Relaxed structures from a DFT study of O on an inner site of S in free-standing monolayer TiS3

They can include metastable forms and reference structures, such as a clean host or a free molecule. Learned potentials proposed many of the starting structures, and made any amorphous part.

A slab (OS143Ti48, charge -1, net moment 1 μB), relaxed in r2SCAN+rVV10:
192
Lattice="20.407 0 0 0 20.027 0 0 0 22" pbc="T T F"
S -0.001 1.481 8.114
S 0.002 3.511 8.105
S 3.333 1.481 8.233
S 6.774 1.478 8.179
S 10.202 1.477 8.178
S 13.628 1.476 8.181
S 17.069 1.479 8.234
S 3.34 3.512 8.231
S 6.779 3.513 8.181
S 10.205 3.512 8.177
S 13.632 3.511 8.179
S 17.071 3.509 8.231
S 0 6.501 8.19
S 3.398 6.492 8.175
S 6.801 6.485 8.177
S 10.203 6.484 8.176
S 13.605 6.484 8.178
S 17.008 6.491 8.176
S 0 8.536 8.173
S 3.403 8.528 8.178
S 6.801 8.52 8.179
S 10.204 8.519 8.178
S 13.606 8.52 8.178
S 17.004 8.527 8.178
S 0 11.492 8.183
S 3.402 11.492 8.181
S 6.803 11.492 8.179
S 10.203 11.492 8.179
S 13.604 11.491 8.18
S 17.004 11.492 8.181
S 0 13.527 8.184
S 3.402 13.527 8.182
S 6.803 13.527 8.181
S 10.204 13.527 8.18
S 13.604 13.527 8.18
S 17.005 13.527 8.182
S 0 16.484 8.177
S 3.401 16.492 8.182
S 6.799 16.499 8.18
S 10.203 16.499 8.18
S 13.606 16.498 8.181
S 17.005 16.491 8.182
S 0 18.519 8.194
S 3.398 18.528 8.18
S 6.801 18.534 8.181
S 10.204 18.534 8.178
S 13.607 18.533 8.18
S 17.009 18.527 8.18
Ti 5.061 2.496 9.677
Ti 8.49 2.495 9.675
Ti 11.917 2.495 9.675
Ti 15.346 2.494 9.677
Ti 1.704 7.524 9.679
Ti 5.101 7.504 9.681
Ti 8.502 7.501 9.68
Ti 11.904 7.501 9.68
Ti 15.306 7.504 9.681
Ti 18.703 7.523 9.679
Ti 1.703 12.509 9.685
Ti 5.104 12.509 9.684
Ti 8.504 12.509 9.683
Ti 11.903 12.509 9.683
Ti 15.302 12.509 9.684
Ti 18.704 12.509 9.685
Ti 1.703 17.496 9.683
Ti 5.1 17.514 9.684
Ti 8.502 17.517 9.682
Ti 11.905 17.517 9.682
Ti 15.306 17.513 9.684
Ti 18.704 17.495 9.684
Ti 1.537 2.499 9.791
Ti 18.869 2.5 9.791
S 1.67 5.04 10.579
S 5.085 4.999 10.572
S 8.497 4.995 10.57
S 11.909 4.995 10.57
S 15.321 4.999 10.572
S 18.736 5.041 10.579
S 1.702 10.019 10.58
S 5.103 10.008 10.576
S 8.503 10.004 10.575
S 11.903 10.004 10.575
S 15.303 10.008 10.576
S 18.705 10.019 10.58
S 1.702 14.998 10.582
S 5.103 15.01 10.578
S 8.503 15.014 10.576
S 11.904 15.014 10.576
S 15.303 15.01 10.578
S 18.705 14.998 10.582
S 1.668 19.979 10.586
S 5.085 20.019 10.575
S 8.497 20.022 10.572
S 11.91 20.022 10.572
S 15.322 20.019 10.575
S 18.739 19.98 10.585
O -0.001 2.504 10.895
S 6.785 2.495 11.442
S 10.204 2.495 11.437
S 13.622 2.495 11.442
S 3.401 7.513 11.449
S 6.801 7.5 11.446
S 10.203 7.497 11.445
S 13.606 7.5 11.446
S 17.006 7.514 11.449
S 10.203 12.509 11.45
S 6.801 17.518 11.449
S 10.204 17.52 11.447
S 13.606 17.517 11.449
S 3.352 2.495 11.453
S 17.055 2.496 11.452
S 0 7.559 11.455
S 0 12.508 11.456
S 3.404 12.508 11.452
S 6.805 12.509 11.45
S 13.602 12.509 11.45
S 17.003 12.508 11.452
S 0 17.457 11.46
S 3.401 17.504 11.452
S 17.006 17.504 11.453
Ti 6.797 -0.001 12.337
Ti 10.203 0 12.336
Ti 13.61 -0.001 12.337
Ti 3.394 5.015 12.335
Ti 6.796 4.992 12.335
Ti 10.203 4.99 12.334
Ti 13.61 4.992 12.335
Ti 17.012 5.016 12.335
Ti 0 5.164 12.303
Ti 3.405 10.012 12.344
Ti 6.804 10.004 12.342
Ti 10.203 10.002 12.341
Ti 13.602 10.004 12.342
Ti 17.001 10.012 12.344
Ti 3.405 15.004 12.346
Ti 6.804 15.013 12.343
Ti 10.203 15.015 12.342
Ti 13.602 15.013 12.344
Ti 17.001 15.004 12.346
Ti 0 19.849 12.312
Ti 3.395 20.001 12.339
Ti 17.012 20.001 12.339
Ti 0 10.028 12.352
Ti 0 14.988 12.354
S 1.639 3.985 13.749
S 18.767 3.985 13.747
S 1.642 1.002 13.756
S 5.071 1.006 13.844
S 8.495 1.015 13.841
S 11.912 1.015 13.841
S 15.336 1.006 13.844
S 18.766 1.002 13.756
S 5.07 3.985 13.842
S 8.495 3.976 13.84
S 11.912 3.976 13.84
S 15.337 3.986 13.842
S 5.112 6.02 13.833
S 8.504 6.012 13.832
S 11.902 6.012 13.832
S 15.294 6.021 13.833
S 1.698 8.991 13.839
S 5.1 8.99 13.848
S 8.503 8.985 13.846
S 11.904 8.985 13.846
S 15.307 8.989 13.848
S 18.708 8.99 13.838
S 5.108 11.025 13.846
S 8.505 11.021 13.844
S 11.901 11.021 13.844
S 15.298 11.025 13.847
S 5.109 13.991 13.847
S 8.505 13.996 13.845
S 11.902 13.996 13.845
S 15.298 13.991 13.847
S 1.699 16.024 13.841
S 8.502 16.031 13.848
S 11.904 16.031 13.848
S 18.708 16.023 13.842
S 5.114 18.997 13.836
S 8.505 19.006 13.834
S 11.902 19.006 13.834
S 15.293 18.997 13.836
S 1.721 6.017 13.889
S 18.686 6.017 13.89
S 1.708 11.026 13.861
S 18.698 11.025 13.862
S 1.708 13.989 13.863
S 18.698 13.988 13.862
S 5.1 16.026 13.85
S 15.307 16.026 13.851
S 1.723 18.997 13.895
S 18.682 18.997 13.894

A slab (OS143Ti48, charge -2, net moment 2 μB), relaxed in r2SCAN+rVV10:
192
Lattice="20.407 0 0 0 20.027 0 0 0 22" pbc="T T F"
S 20.403 1.48 8.107
S 0.007 3.511 8.104
S 3.331 1.48 8.233
S 6.773 1.477 8.181
S 10.2 1.477 8.178
S 13.625 1.476 8.181
S 17.064 1.479 8.226
S 3.345 3.512 8.231
S 6.782 3.514 8.184
S 10.206 3.513 8.179
S 13.634 3.513 8.179
S 17.076 3.51 8.23
S -0.001 6.497 8.183
S 3.396 6.489 8.17
S 6.799 6.482 8.171
S 10.202 6.482 8.17
S 13.605 6.482 8.172
S 17.007 6.489 8.169
S 0.002 8.532 8.163
S 3.403 8.525 8.17
S 6.802 8.518 8.171
S 10.204 8.517 8.17
S 13.607 8.517 8.169
S 17.006 8.525 8.169
S -0.001 11.489 8.177
S 3.402 11.489 8.175
S 6.803 11.489 8.174
S 10.203 11.489 8.174
S 13.603 11.489 8.175
S 17.004 11.489 8.175
S 0 13.525 8.177
S 3.403 13.526 8.175
S 6.804 13.526 8.174
S 10.204 13.526 8.174
S 13.604 13.526 8.174
S 17.005 13.526 8.175
S -0.001 16.483 8.161
S 3.4 16.491 8.167
S 6.8 16.499 8.167
S 10.203 16.499 8.168
S 13.605 16.498 8.168
S 17.004 16.491 8.167
S 0.002 18.519 8.181
S 3.4 18.528 8.168
S 6.802 18.534 8.17
S 10.204 18.534 8.167
S 13.607 18.534 8.167
S 17.011 18.528 8.167
Ti 5.061 2.495 9.681
Ti 8.49 2.494 9.679
Ti 11.917 2.495 9.677
Ti 15.348 2.495 9.677
Ti 1.703 7.521 9.676
Ti 5.1 7.503 9.677
Ti 8.502 7.499 9.677
Ti 11.905 7.5 9.677
Ti 15.307 7.503 9.677
Ti 18.704 7.522 9.675
Ti 1.703 12.508 9.68
Ti 5.104 12.508 9.68
Ti 8.504 12.508 9.679
Ti 11.903 12.508 9.679
Ti 15.302 12.508 9.68
Ti 18.704 12.508 9.68
Ti 1.702 17.495 9.674
Ti 5.1 17.513 9.676
Ti 8.502 17.516 9.675
Ti 11.905 17.517 9.674
Ti 15.307 17.513 9.674
Ti 18.704 17.495 9.674
Ti 1.538 2.496 9.791
Ti 18.871 2.496 9.789
S 1.67 5.036 10.581
S 5.085 4.998 10.573
S 8.497 4.995 10.571
S 11.91 4.995 10.57
S 15.322 4.997 10.571
S 18.74 5.039 10.58
S 1.702 10.018 10.575
S 5.103 10.008 10.572
S 8.503 10.003 10.571
S 11.904 10.003 10.57
S 15.304 10.007 10.572
S 18.705 10.019 10.575
S 1.702 14.997 10.574
S 5.103 15.009 10.57
S 8.503 15.013 10.569
S 11.904 15.013 10.569
S 15.304 15.008 10.57
S 18.705 14.998 10.574
S 1.667 19.978 10.58
S 5.085 20.019 10.572
S 8.497 20.021 10.569
S 11.91 20.022 10.568
S 15.322 20.018 10.569
S 18.739 19.98 10.578
O 0 2.497 10.89
S 6.785 2.494 11.444
S 10.204 2.495 11.438
S 13.624 2.495 11.441
S 17.057 2.494 11.45
S 3.401 7.514 11.446
S 6.801 7.5 11.443
S 10.204 7.497 11.442
S 13.606 7.5 11.443
S 17.006 7.514 11.445
S 0 12.508 11.449
S 3.404 12.508 11.446
S 6.805 12.508 11.444
S 10.203 12.508 11.444
S 13.602 12.508 11.444
S 17.003 12.508 11.446
S 3.401 17.502 11.443
S 6.801 17.516 11.441
S 10.204 17.519 11.44
S 13.606 17.517 11.44
S 17.006 17.502 11.443
S 3.351 2.495 11.453
S 0 7.56 11.453
S 0 17.455 11.451
Ti 10.204 -0.001 12.332
Ti 3.395 5.016 12.336
Ti 6.796 4.992 12.335
Ti 10.204 4.99 12.334
Ti 13.613 4.992 12.334
Ti 17.015 5.017 12.333
Ti 0.002 5.168 12.306
Ti 0 10.028 12.347
Ti 3.405 10.012 12.339
Ti 6.804 10.003 12.337
Ti 10.203 10.002 12.336
Ti 13.603 10.003 12.337
Ti 17.002 10.011 12.339
Ti 0 14.988 12.345
Ti 3.405 15.004 12.337
Ti 6.804 15.013 12.335
Ti 10.204 15.015 12.334
Ti 13.603 15.013 12.335
Ti 17.002 15.005 12.337
Ti -0.002 19.846 12.306
Ti 3.393 19.999 12.334
Ti 6.796 20.024 12.334
Ti 13.612 20.025 12.332
Ti 17.013 20 12.332
S 18.767 3.984 13.749
S 1.64 1.003 13.751
S 5.068 1.001 13.847
S 8.494 1.012 13.844
S 11.912 1.012 13.843
S 15.337 1.004 13.843
S 18.768 0.997 13.76
S 1.64 3.991 13.763
S 5.072 3.985 13.847
S 8.497 3.977 13.845
S 11.915 3.977 13.844
S 15.34 3.986 13.846
S 5.112 6.021 13.835
S 8.504 6.013 13.833
S 11.903 6.012 13.833
S 15.295 6.022 13.832
S 1.698 8.994 13.839
S 5.1 8.989 13.845
S 8.503 8.985 13.843
S 11.904 8.985 13.843
S 15.307 8.99 13.847
S 18.708 8.988 13.832
S 5.108 11.025 13.846
S 8.505 11.021 13.842
S 11.902 11.021 13.843
S 15.298 11.027 13.843
S 5.109 13.99 13.842
S 8.505 13.996 13.841
S 11.902 13.996 13.841
S 15.298 13.992 13.844
S 1.699 16.028 13.83
S 5.1 16.026 13.845
S 8.503 16.032 13.841
S 11.904 16.032 13.841
S 15.307 16.028 13.842
S 18.709 16.022 13.837
S 5.113 18.992 13.831
S 8.505 19.003 13.831
S 11.904 19.003 13.83
S 15.295 18.995 13.831
S 1.724 6.025 13.889
S 18.686 6.017 13.896
S 1.708 11.03 13.856
S 18.699 11.024 13.863
S 1.708 13.992 13.862
S 18.698 13.986 13.855
S 1.722 18.997 13.895
S 18.681 18.99 13.887

A slab (OS143Ti48), relaxed in rev-vdW-DF2:
192
Lattice="20.3789 0 0 0 19.9702 0 0 0 22" pbc="T T F"
S -0.002 1.462 8.117
S 0.003 3.511 8.119
S 3.322 1.463 8.23
S 6.763 1.459 8.168
S 10.187 1.459 8.165
S 13.61 1.458 8.169
S 17.05 1.462 8.229
S 3.327 3.513 8.229
S 6.769 3.516 8.169
S 10.191 3.515 8.165
S 13.616 3.515 8.168
S 17.057 3.511 8.231
S -0.001 6.464 8.177
S 3.395 6.457 8.164
S 6.792 6.451 8.169
S 10.189 6.45 8.168
S 13.585 6.45 8.17
S 16.982 6.457 8.164
S 0.001 8.52 8.161
S 3.399 8.515 8.168
S 6.792 8.507 8.168
S 10.19 8.507 8.168
S 13.588 8.507 8.167
S 16.981 8.514 8.168
S 0 11.444 8.171
S 3.398 11.444 8.17
S 6.794 11.444 8.169
S 10.189 11.444 8.17
S 13.585 11.444 8.17
S 16.981 11.444 8.17
S 0 13.5 8.172
S 3.398 13.5 8.17
S 6.795 13.501 8.17
S 10.19 13.501 8.17
S 13.585 13.5 8.169
S 16.981 13.501 8.17
S -0.001 16.424 8.16
S 3.398 16.43 8.168
S 6.791 16.438 8.167
S 10.189 16.438 8.168
S 13.586 16.437 8.168
S 16.979 16.43 8.168
S 0.001 18.48 8.177
S 3.397 18.488 8.164
S 6.794 18.495 8.17
S 10.19 18.494 8.168
S 13.587 18.494 8.169
S 16.984 18.487 8.164
Ti 5.056 2.487 9.665
Ti 8.478 2.487 9.66
Ti 11.9 2.487 9.66
Ti 15.321 2.487 9.665
Ti 1.701 7.498 9.665
Ti 5.093 7.481 9.668
Ti 8.49 7.478 9.668
Ti 11.888 7.478 9.668
Ti 15.285 7.481 9.668
Ti 18.678 7.498 9.665
Ti 1.7 12.472 9.67
Ti 5.098 12.472 9.67
Ti 8.492 12.472 9.67
Ti 11.887 12.472 9.67
Ti 15.282 12.472 9.67
Ti 18.679 12.472 9.67
Ti 1.701 17.446 9.665
Ti 18.678 17.446 9.665
Ti 5.094 17.464 9.668
Ti 8.49 17.466 9.668
Ti 11.888 17.466 9.668
Ti 15.285 17.463 9.668
Ti 1.54 2.486 9.797
Ti 18.838 2.486 9.796
S 1.673 5.025 10.57
S 5.078 4.984 10.563
S 8.485 4.981 10.559
S 11.894 4.981 10.559
S 15.3 4.984 10.563
S 18.706 5.026 10.57
S 1.699 9.988 10.567
S 5.097 9.979 10.564
S 8.492 9.975 10.564
S 11.887 9.975 10.564
S 15.282 9.978 10.564
S 18.68 9.988 10.567
S 1.699 14.956 10.567
S 5.097 14.966 10.564
S 8.492 14.97 10.564
S 11.887 14.97 10.564
S 15.282 14.966 10.564
S 18.68 14.956 10.567
S 1.674 19.918 10.569
S 18.704 19.918 10.569
S 5.078 19.96 10.562
S 8.484 19.963 10.559
S 11.893 19.963 10.559
S 15.299 19.96 10.563
O -0.001 2.484 10.928
S 6.778 2.487 11.44
S 10.189 2.487 11.434
S 13.601 2.487 11.441
S 3.397 7.491 11.447
S 6.792 7.478 11.446
S 10.189 7.476 11.445
S 13.587 7.478 11.445
S 16.982 7.491 11.448
S 3.399 12.472 11.449
S 6.795 12.472 11.448
S 10.19 12.472 11.448
S 13.584 12.472 11.448
S 16.981 12.472 11.449
S 0 17.415 11.45
S 3.397 17.454 11.447
S 6.792 17.467 11.446
S 10.19 17.469 11.445
S 13.587 17.466 11.446
S 16.982 17.453 11.447
S 3.36 2.487 11.457
S 17.019 2.487 11.458
S 0 7.531 11.45
S 0 12.472 11.451
Ti 10.189 -0.001 12.335
Ti 3.392 4.999 12.34
Ti 6.787 4.978 12.337
Ti 10.189 4.976 12.335
Ti 13.591 4.978 12.337
Ti 16.987 4.999 12.34
Ti 0 5.121 12.299
Ti 0 9.995 12.349
Ti 3.4 9.982 12.342
Ti 6.795 9.975 12.342
Ti 10.189 9.973 12.341
Ti 13.584 9.975 12.342
Ti 16.979 9.982 12.343
Ti 0 14.95 12.349
Ti 3.4 14.963 12.342
Ti 6.795 14.97 12.342
Ti 10.189 14.971 12.341
Ti 13.584 14.97 12.342
Ti 16.979 14.963 12.343
Ti 0 19.826 12.297
Ti 3.392 19.945 12.34
Ti 16.987 19.946 12.34
Ti 6.787 19.967 12.337
Ti 13.591 19.967 12.337
S 1.646 1.018 13.755
S 5.069 1.014 13.842
S 8.485 1.023 13.837
S 11.895 1.023 13.837
S 15.311 1.014 13.842
S 18.734 1.017 13.758
S 1.644 3.958 13.758
S 5.068 3.96 13.842
S 8.484 3.951 13.837
S 11.894 3.951 13.837
S 15.31 3.96 13.842
S 18.734 3.957 13.755
S 5.105 6.017 13.834
S 8.493 6.008 13.831
S 11.886 6.008 13.831
S 15.275 6.017 13.834
S 8.491 8.946 13.843
S 11.888 8.945 13.843
S 15.286 8.95 13.845
S 18.682 8.949 13.832
S 1.696 8.95 13.833
S 5.093 8.95 13.845
S 5.101 11.007 13.842
S 8.493 11.003 13.841
S 11.886 11.002 13.841
S 15.279 11.007 13.842
S 5.1 13.938 13.842
S 8.493 13.942 13.841
S 11.886 13.942 13.841
S 15.278 13.938 13.842
S 1.697 15.996 13.832
S 5.093 15.995 13.845
S 8.491 15.999 13.843
S 11.888 15.999 13.843
S 15.286 15.995 13.845
S 18.683 15.994 13.833
S 5.103 18.928 13.835
S 8.492 18.937 13.831
S 11.885 18.937 13.831
S 15.274 18.928 13.834
S 1.712 6.012 13.881
S 18.669 6.01 13.883
S 1.705 11.007 13.855
S 18.674 11.005 13.857
S 1.705 13.94 13.857
S 18.674 13.938 13.855
S 1.708 18.935 13.882
S 18.667 18.933 13.879
